Relaxed point defects in SrSm3Si4 (Cmcm)

Each is one defect in a periodic cell, named by the atoms that it adds and removes. Nearby atoms may have rearranged, and its site needn't be the most stable one. Unless it was free, the lattice is the bulk crystal's, which may come from another functional.

One Sr vacancy (Si24Sm18Sr5, net moment 0.6 μB), relaxed in r2SCAN:
47
Lattice="-8.9787 0 3.917 -8.9787 0 15.6679 -13.4681 10.9428 0" pbc="T T T"
Si -13.463 6.202 2.941
Sm -17.957 9.367 2.938
Sr -13.462 9.487 2.869
Si -6.618 0.748 2.971
Sm -11.221 3.926 2.96
Sm -6.748 3.92 2.962
Si -13.468 4.641 4.9
Si -8.979 4.755 4.896
Sm -15.717 6.991 4.897
Si -20.036 10.191 4.899
Si -15.81 10.187 4.883
Si -11.339 0.748 6.822
Si -6.599 0.757 6.827
Sm -11.209 3.92 6.831
Si -13.468 6.17 6.855
Si -17.957 6.283 6.863
Sm -17.941 9.371 6.854
Sr -8.974 1.553 8.744
Sm -13.423 1.561 8.804
Si -13.468 4.641 8.81
Sm -20.194 6.995 8.813
Sm -15.72 6.995 8.814
Si -20.087 10.19 8.797
Sm -15.716 3.926 10.749
Si -11.314 0.769 10.774
Sm -11.23 3.957 10.772
Si -17.958 6.283 10.764
Sr -22.447 9.389 10.772
Sm -17.974 9.371 10.773
Sm -13.468 1.572 12.73
Si -13.468 4.661 12.73
Si -17.955 4.753 12.72
Sm -20.197 6.991 12.73
Si -24.807 10.19 12.746
Si -20.105 10.187 12.743
Si -15.622 0.769 14.686
Si -11.358 0.757 14.717
Sm -15.706 3.957 14.688
Si -22.452 6.202 14.686
Si -17.957 6.295 14.689
Sr -22.453 9.487 14.757
Sm -24.701 7.005 16.646
Sm -20.192 7.005 16.648
Si -24.858 10.191 16.644
Sr -17.962 1.553 16.716
Sm -13.513 1.561 16.657
Si -17.96 4.753 16.658

One Sm vacancy (Si24Sm17Sr6, net moment 1.2 μB), relaxed in r2SCAN:
47
Lattice="-8.9787 0 3.917 -8.9787 0 15.6679 -13.4681 10.9428 0" pbc="T T T"
Si -6.638 0.737 2.933
Sm -11.227 3.944 2.947
Si -13.461 6.18 2.938
Sm -17.946 9.369 2.938
Sr -13.482 9.388 2.936
Sm -6.718 4.05 2.981
Sr -8.959 1.573 4.897
Si -13.451 4.628 4.895
Si -8.997 4.792 4.893
Sm -15.712 6.979 4.868
Si -20.096 10.168 4.896
Si -15.833 10.198 4.912
Sm -11.222 3.934 6.85
Si -13.452 6.142 6.827
Si -6.626 0.734 6.856
Si -11.332 0.768 6.853
Si -17.945 6.283 6.856
Sm -17.937 9.367 6.876
Sr -8.963 1.548 8.812
Sm -13.492 1.586 8.804
Si -13.419 4.673 8.812
Sm -20.241 6.992 8.824
Si -20.099 10.141 8.825
Sm -15.69 4.051 10.729
Sm -17.92 9.362 10.747
Si -11.352 0.812 10.761
Sm -11.218 3.944 10.765
Si -17.937 6.269 10.773
Sr -22.521 9.338 10.826
Sm -13.5 1.59 12.732
Si -13.437 4.646 12.729
Si -17.952 4.745 12.727
Sm -20.13 6.986 12.724
Si -20.102 10.142 12.719
Si -24.824 10.329 12.729
Sr -22.504 9.345 14.638
Si -15.609 0.725 14.69
Si -11.346 0.814 14.7
Sm -15.699 3.933 14.688
Si -22.424 6.151 14.714
Si -17.948 6.288 14.691
Sr -17.944 1.571 16.645
Sm -20.186 7.002 16.639
Si -24.803 10.197 16.63
Sm -13.494 1.563 16.657
Si -17.969 4.762 16.655
Sm -24.694 6.978 16.677

One Si vacancy (Si23Sm18Sr6, net moment 1 μB), relaxed in r2SCAN:
47
Lattice="-8.9787 0 3.917 -8.9787 0 15.6679 -13.4681 10.9428 0" pbc="T T T"
Si -6.588 0.811 2.843
Sm -11.227 3.931 2.946
Sm -6.717 3.943 2.927
Si -13.468 6.192 2.946
Sm -18.029 9.383 2.927
Sr -13.4 9.4 2.928
Sr -8.912 1.542 4.9
Si -13.467 4.654 4.894
Si -8.976 4.742 4.903
Sm -15.735 7 4.895
Si -15.882 10.158 4.885
Si -11.333 0.753 6.852
Si -6.591 0.809 6.949
Sm -11.242 3.942 6.855
Si -13.466 6.182 6.858
Si -17.954 6.272 6.859
Sm -18.033 9.382 6.859
Sm -13.54 1.525 8.81
Sr -8.986 1.553 8.813
Si -13.473 4.629 8.812
Sm -20.187 6.99 8.803
Sm -15.73 6.999 8.81
Si -20.079 10.234 8.845
Si -11.348 0.74 10.767
Sm -15.701 3.948 10.784
Sm -11.244 3.924 10.765
Si -17.959 6.286 10.774
Sr -22.454 9.377 10.763
Sm -17.955 9.363 10.776
Sm -13.456 1.572 12.747
Si -13.471 4.646 12.735
Si -17.96 4.748 12.729
Sm -20.19 6.987 12.741
Si -24.8 10.151 12.729
Si -20.076 10.235 12.696
Si -15.609 0.737 14.689
Si -11.317 0.727 14.695
Sm -15.696 3.962 14.689
Si -22.448 6.177 14.679
Si -17.952 6.275 14.683
Sr -22.365 9.394 14.709
Sr -17.958 1.543 16.643
Sm -13.449 1.576 16.631
Si -17.943 4.728 16.643
Sm -20.179 6.853 16.647
Sm -24.7 7.003 16.653
Si -24.772 10.157 16.661
